Relaxed structures: F-43m AlAs(110) on R-3m SrZrN2(10-14)

3 cells of AlAs(110) on 3 of SrZrN2(10-14), with [1-1-2] along [20-2-1]; the film is strained by +3.0% and +1.9% in the plane and −1.2% along its normal. The learned potential PET-MAD placed the film on the substrate, for up to three pairs of terminations. DFT then relaxed up to 6 Å on each side of the interface, with the rest of the substrate held and the rest of the film rigid, and the same atoms of each slab alone.

The interface (27 Al, 27 As, 60 N, 30 Sr and 30 Zr atoms), relaxed in r2SCAN+rVV10:
174
Lattice="0 7.0762 0 -10.1092 0 0 0 0 56" pbc="T T F"
Sr -8.425 6.736 7.586
Sr -5.055 6.736 7.586
Sr -1.685 6.736 7.586
N -6.747 1.75 7.808
N -3.377 1.75 7.808
N -0.007 1.75 7.808
Zr -8.423 3.191 8.017
Zr -5.053 3.191 8.017
Zr -1.683 3.191 8.017
N -6.745 4.767 8.026
N -3.376 4.767 8.026
N -0.006 4.767 8.026
N -8.426 3.311 10.097
N -5.057 3.311 10.097
N -1.687 3.311 10.097
Zr -6.74 4.92 10.219
Zr -3.371 4.92 10.219
Zr -0.001 4.92 10.219
Sr -10.108 1.275 10.258
Sr -6.738 1.275 10.258
Sr -3.368 1.275 10.258
N -8.426 6.377 10.382
N -5.056 6.377 10.382
N -1.687 6.377 10.382
N -6.74 4.934 12.512
N -3.37 4.934 12.512
N 0 4.934 12.512
Sr -8.424 2.919 12.674
Sr -5.055 2.919 12.674
Sr -1.685 2.919 12.674
Zr -8.424 6.458 12.674
Zr -5.055 6.458 12.674
Zr -1.685 6.458 12.674
N -6.74 0.905 12.835
N -3.37 0.905 12.835
N 0 0.905 12.835
N -8.424 6.538 14.95
N -5.055 6.538 14.95
N -1.685 6.538 14.95
Zr -6.74 0.986 15.111
Zr -3.37 0.986 15.111
Zr 0 0.986 15.111
Sr -6.74 4.524 15.111
Sr -3.37 4.524 15.111
Sr 0 4.524 15.111
N -8.424 2.51 15.272
N -5.055 2.51 15.272
N -1.685 2.51 15.272
N -6.74 1.067 17.387
N -3.37 1.067 17.387
N 0 1.067 17.387
Zr -8.424 2.591 17.549
Zr -5.055 2.591 17.549
Zr -1.685 2.591 17.549
Sr -8.424 6.129 17.549
Sr -5.055 6.129 17.549
Sr -1.685 6.129 17.549
N -6.74 4.115 17.71
N -3.37 4.115 17.71
N 0 4.115 17.71
N -8.424 2.671 19.825
N -5.055 2.671 19.825
N -1.685 2.671 19.825
Sr -6.74 0.657 19.986
Sr -3.37 0.657 19.986
Sr 0 0.657 19.986
Zr -6.74 4.195 19.986
Zr -3.37 4.195 19.986
Zr 0 4.195 19.986
N -8.424 5.719 20.147
N -5.055 5.719 20.147
N -1.685 5.719 20.147
N -6.74 4.276 22.262
N -3.37 4.276 22.262
N 0 4.276 22.262
Sr -8.424 2.262 22.423
Sr -5.055 2.262 22.423
Sr -1.685 2.262 22.423
Zr -8.424 5.8 22.423
Zr -5.055 5.8 22.423
Zr -1.685 5.8 22.423
N -6.74 0.248 22.585
N -3.37 0.248 22.585
N 0 0.248 22.585
N -8.424 5.881 24.7
N -5.055 5.881 24.7
N -1.685 5.881 24.7
Zr -6.74 0.329 24.861
Zr -3.37 0.329 24.861
Zr 0 0.329 24.861
Sr -6.74 3.867 24.861
Sr -3.37 3.867 24.861
Sr 0 3.867 24.861
N -8.424 1.853 25.022
N -5.055 1.853 25.022
N -1.685 1.853 25.022
N -6.75 0.374 27.137
N -3.322 0.446 27.07
N -0.044 0.443 27.126
Zr -1.685 1.889 27.117
Zr -4.982 1.866 27.315
Sr -5.018 5.523 27.326
Sr -1.71 5.544 27.332
Zr -8.443 1.899 27.371
Sr -8.465 5.549 27.395
N -3.346 3.379 27.46
N -0.067 3.449 27.544
N -6.786 3.536 27.486
N -8.362 2.02 29.45
N -5.104 2.01 29.423
Zr -6.707 3.438 29.573
Zr -3.473 3.587 29.637
N -1.766 4.975 29.623
Zr -0.115 3.657 29.699
N -4.968 4.999 29.763
Sr -6.603 0.032 29.878
N -8.394 4.901 30.294
Sr -9.961 0.265 30.368
N -1.496 2.177 30.517
Sr -3.197 6.849 30.598
Al -8.495 5.084 32.188
Al -1.735 2.747 32.304
As -4.229 2.756 32.471
As -0.863 5.127 32.53
As -7.623 0.339 32.632
Al -5.341 0.757 33.214
As -7.588 3.896 34.281
As -0.844 1.548 34.352
Al -5.097 3.907 34.44
Al -8.479 1.589 34.513
As -4.109 6.198 34.472
Al -1.566 6.251 34.516
As -7.575 0.35 36.441
As -4.205 2.723 36.419
Al -1.69 2.715 36.38
Al -8.408 5.063 36.352
Al -5.069 0.382 36.454
As -0.799 5.043 36.483
As -0.829 1.531 38.397
Al -8.431 1.55 38.397
As -7.568 3.89 38.397
Al -5.061 3.909 38.397
As -4.198 6.249 38.397
Al -1.691 6.268 38.397
As -7.568 0.352 40.377
Al -5.061 0.371 40.377
As -4.198 2.711 40.377
Al -1.691 2.729 40.377
Al -8.431 5.088 40.377
As -0.829 5.069 40.377
As -0.829 1.531 42.357
Al -8.431 1.55 42.358
As -7.568 3.89 42.357
Al -5.061 3.909 42.358
As -4.198 6.249 42.357
Al -1.691 6.268 42.358
As -7.583 0.372 44.348
Al -5.069 0.382 44.32
As -4.213 2.731 44.348
Al -1.699 2.74 44.32
Al -8.439 5.099 44.32
As -0.843 5.09 44.348
As -0.822 1.525 46.306
As -7.561 3.884 46.306
As -4.191 6.242 46.306
Al -8.423 1.544 46.393
Al -5.053 3.903 46.393
Al -1.683 6.262 46.393
Al -5.311 0.716 47.811
Al -1.942 3.074 47.811
Al -8.681 5.433 47.811
As -7.653 0.473 48.464
As -4.283 2.831 48.464
As -0.913 5.19 48.464

The strained slab of F-43m AlAs(110) alone (27 Al and 27 As atoms), relaxed in r2SCAN+rVV10:
54
Lattice="0 7.0762 0 -10.1092 0 0 0 0 30.24" pbc="T T F"
As -7.659 0.462 7.037
As -4.29 2.823 7.035
As -0.92 5.179 7.037
Al -5.317 0.71 7.695
Al -1.948 3.068 7.695
Al -8.687 5.426 7.695
Al -8.431 1.539 9.105
Al -5.061 3.897 9.105
Al -1.691 6.257 9.105
As -0.827 1.515 9.193
As -7.567 3.874 9.194
As -4.196 6.233 9.192
As -7.588 0.366 11.149
As -4.218 2.724 11.148
As -0.847 5.083 11.147
Al -5.075 0.376 11.177
Al -1.705 2.735 11.177
Al -8.444 5.095 11.178
Al -8.437 1.547 13.138
As -0.834 1.528 13.138
As -7.574 3.887 13.138
Al -5.067 3.906 13.138
As -4.204 6.245 13.138
Al -1.697 6.264 13.138
As -7.574 0.348 15.118
Al -5.067 0.367 15.118
As -4.204 2.707 15.118
Al -1.697 2.726 15.118
Al -8.437 5.085 15.118
As -0.834 5.066 15.118
Al -8.437 1.547 17.099
As -0.834 1.528 17.098
As -7.574 3.887 17.098
Al -5.067 3.906 17.099
As -4.204 6.245 17.098
Al -1.697 6.264 17.099
As -7.588 0.369 19.089
Al -5.075 0.378 19.061
As -4.219 2.728 19.089
Al -1.705 2.737 19.061
Al -8.444 5.096 19.061
As -0.849 5.087 19.089
As -0.827 1.522 21.047
As -7.567 3.881 21.047
As -4.197 6.239 21.047
Al -8.429 1.541 21.135
Al -5.059 3.9 21.135
Al -1.689 6.258 21.135
Al -5.317 0.713 22.552
Al -1.947 3.071 22.552
Al -8.687 5.43 22.552
As -7.659 0.469 23.205
As -4.289 2.828 23.205
As -0.919 5.187 23.205
